Relaxed structures: F-43m GaAs(110) on Pnma CaZrO3(100)

2 cells of GaAs(110) on 1 of CaZrO3(100), with [001] along [001]; the film is strained by +0.1% and −1.4% in the plane and +0.6% along its normal. The learned potential PET-MAD placed the film on the substrate, for up to three pairs of terminations. DFT then relaxed up to 6 Å on each side of the interface, with the rest of the substrate held and the rest of the film rigid, and the same atoms of each slab alone.

The interface (24 As, 14 Ca, 24 Ga, 42 O and 14 Zr atoms), relaxed in r2SCAN+rVV10:
118
Lattice="5.572 0 0 0 7.9986 0 0 0 57.6" pbc="T T F"
O 3.696 0.136 7.297
O 3.696 3.867 7.292
O 0.54 2.001 7.788
Ca 2.909 6.001 7.971
Zr 5.404 0.099 8.21
Ca 2.717 2.005 8.248
Zr 5.404 3.903 8.206
O 5.246 6 8.251
O 1.7 4.42 9.274
O 1.697 7.573 9.278
O 4.57 0.414 9.974
O 4.569 3.583 9.97
O 2.192 2 10.738
Ca 0.105 6 10.697
Zr 2.747 0.003 10.991
Zr 2.748 3.997 10.992
O 3.389 5.998 11.187
Ca 5.497 2.001 11.382
O 1.116 4.466 12.181
O 1.117 7.531 12.183
O 3.882 0.454 12.748
O 3.882 3.545 12.748
Ca 2.711 5.999 13.596
O 0.597 2 13.659
Zr 0 0 13.898
Zr 0 3.999 13.898
O 4.975 5.999 14.137
Ca 2.861 2 14.2
O 1.69 4.454 15.049
O 1.69 7.544 15.049
O 4.475 0.454 15.63
O 4.475 3.545 15.63
O 2.189 2 16.542
Ca 0.075 5.999 16.479
Zr 2.786 0 16.781
Zr 2.786 3.999 16.781
O 3.383 5.999 17.02
Ca 5.497 2 17.083
O 1.096 4.454 17.932
O 1.096 7.544 17.932
O 3.882 0.454 18.513
O 3.882 3.545 18.513
O 0.597 2 19.425
Ca 2.711 5.999 19.362
Zr 0 0 19.664
Zr 0 3.999 19.664
O 4.975 5.999 19.903
Ca 2.861 2 19.966
O 1.69 4.454 20.815
O 1.69 7.544 20.815
O 4.469 0.469 21.384
O 4.49 3.554 21.409
O 2.232 2.012 22.311
Ca 0.035 6.003 22.382
Zr 2.798 4.003 22.519
Zr 2.796 7.995 22.518
Ca 5.547 1.989 22.779
O 3.3 6.002 22.754
O 1.039 7.74 23.614
O 1.096 4.348 23.692
O 3.797 0.378 24.312
O 3.802 3.632 24.349
O 0.401 2.007 25.023
O 5.11 6.021 25.006
Ca 2.762 5.922 25.129
Ca 2.603 1.978 25.411
Zr 0.002 4.048 25.396
Zr 0.004 7.974 25.351
O 1.724 7.695 26.411
O 1.724 4.03 26.469
As 4.146 1.669 27.84
As 4.214 5.628 27.897
Ga 2.72 7.647 28.026
Ga 2.684 3.772 28.093
Ga 5.404 1.638 29.935
As 1.219 3.639 30.01
Ga 5.412 5.649 29.993
As 1.246 7.641 29.971
As 4.035 1.646 31.969
Ga 2.636 3.643 31.992
As 4.016 5.654 31.992
Ga 2.625 7.658 31.984
Ga 5.413 1.649 33.991
As 1.237 3.649 33.991
Ga 5.413 5.648 33.991
As 1.237 7.648 33.991
As 4.023 1.65 36
Ga 2.627 3.648 36
As 4.023 5.649 36
Ga 2.627 7.648 36
Ga 5.413 1.649 38.01
As 1.237 3.649 38.01
Ga 5.413 5.648 38.01
As 1.237 7.648 38.01
As 4.023 1.65 40.019
Ga 2.627 3.648 40.019
As 4.023 5.649 40.019
Ga 2.627 7.648 40.019
Ga 5.413 1.649 42.029
As 1.237 3.649 42.029
Ga 5.413 5.648 42.029
As 1.237 7.648 42.029
As 4.023 1.65 44.038
Ga 2.627 3.648 44.038
As 4.023 5.649 44.038
Ga 2.627 7.648 44.038
Ga 5.428 1.649 46.028
Ga 5.428 5.648 46.028
As 1.262 3.649 46.063
As 1.262 7.648 46.063
As 4.018 1.646 48.035
As 4.018 5.645 48.035
Ga 2.613 3.646 48.141
Ga 2.613 7.645 48.141
Ga 0.251 1.643 49.64
Ga 0.251 5.643 49.64
As 1.434 3.642 50.312
As 1.434 7.641 50.312

The strained slab of F-43m GaAs(110) alone (24 As and 24 Ga atoms), relaxed in r2SCAN+rVV10:
48
Lattice="5.572 0 0 0 7.9986 0 0 0 35.84" pbc="T T F"
As 4.19 1.648 6.617
As 4.19 5.647 6.617
Ga 3.011 3.648 7.299
Ga 3.011 7.647 7.298
Ga 5.369 1.649 8.788
Ga 5.369 5.648 8.788
As 1.206 3.648 8.896
As 1.206 7.648 8.896
As 4.022 1.649 10.862
Ga 2.617 3.648 10.906
As 4.022 5.648 10.862
Ga 2.617 7.648 10.906
Ga 5.391 1.647 12.894
As 1.215 3.647 12.894
Ga 5.391 5.646 12.894
As 1.215 7.647 12.894
As 4.001 1.648 14.903
Ga 2.605 3.647 14.903
As 4.001 5.647 14.903
Ga 2.605 7.646 14.903
Ga 5.391 1.647 16.913
As 1.215 3.647 16.913
Ga 5.391 5.646 16.913
As 1.215 7.647 16.913
As 4.001 1.648 18.922
Ga 2.605 3.647 18.922
As 4.001 5.647 18.922
Ga 2.605 7.646 18.922
Ga 5.391 1.647 20.932
As 1.215 3.647 20.932
Ga 5.391 5.646 20.932
As 1.215 7.647 20.932
As 4.001 1.648 22.941
Ga 2.605 3.647 22.941
As 4.001 5.647 22.941
Ga 2.605 7.646 22.941
Ga 5.406 1.647 24.931
Ga 5.406 5.646 24.931
As 1.239 3.647 24.967
As 1.239 7.646 24.967
As 3.995 1.644 26.939
As 3.995 5.643 26.939
Ga 2.59 3.644 27.044
Ga 2.59 7.643 27.044
Ga 0.228 1.641 28.543
Ga 0.228 5.641 28.543
As 1.411 3.64 29.215
As 1.411 7.639 29.215
